Tetragonal Zr4RuAu from first principles

This crystal was derived from Zr4RuPd (P4/mmm; itself a constructed crystal) by replacing Pd by Au.

VASP relaxed the cell in r2SCAN, with PBE PAW potentials (Zr_sv, Ru_pv, Au), a 450 eV cutoff, Gaussian smearing of 0.1 eV. That geometry also served for RPA@r2SCAN (VASP). A copy was also relaxed with PBEsol (VASP) and the machine-learned potential PET-OMat-S.

Computing times, on virtual CPUs of a shared AMD EPYC server
Method | k-points | One run
r2SCAN (VASP) | 11×11×4 | not given
r2SCAN (GPAW) | 11×11×4 | 2.2 min on 8 CPUs
PBEsol (VASP) | 11×11×4 | not given
mBEEF (VASP) | 11×11×4 | not given
RPA@r2SCAN (VASP) | n/a | not given
PET-OMat-S | n/a | under 1 s on 1 CPU
One run is the wall time to compute the 6-atom cell from scratch, at fixed geometry with those k-points, plus any analysis of its bands, orbitals and charges, which differs between methods. The RPA's time for a cell covers about twenty starts of its program, on the primitive cell and several k-meshes, which count as one run.

The RPA's numerical error is about 5 meV per atom in a crystal with a clear gap and 15 in one without, or at times three times that, so it doesn't resolve smaller differences. The density of states is a broadened average over interpolated bands, and can be 20% or more from the value at the Fermi level itself.

The crystal is tetragonal (P4/mmm). Its primitive cell in fractional coordinates:
a, b, c = 3.274, 3.274, 11.252 Å; α, β, γ = 90°, 90°, 90°
Zr 0 0 0.3318
Zr 0 0 0.6682
Zr 0.5 0.5 0.1446
Zr 0.5 0.5 0.8554
Ru 0 0 0
Au 0.5 0.5 0.5

Property | Method and value
Formation energy (eV/atom) | r2SCAN gives −0.467, PBEsol gives −0.426, RPA@r2SCAN gives −0.423, PET-OMat-S gives −0.423
Volume per atom (Å³) | r2SCAN gives 20.10, PBEsol gives 19.48, PET-OMat-S gives 20.24
Bulk modulus (GPa) | PET-OMat-S gives 122
Density of states at E_F (states/eV per atom) | r2SCAN gives 0.54, PBEsol gives 0.61

It has no band gap in r2SCAN.

At 0 K, PET-OMat-S finds no imaginary vibration in a supercell of 24 atoms.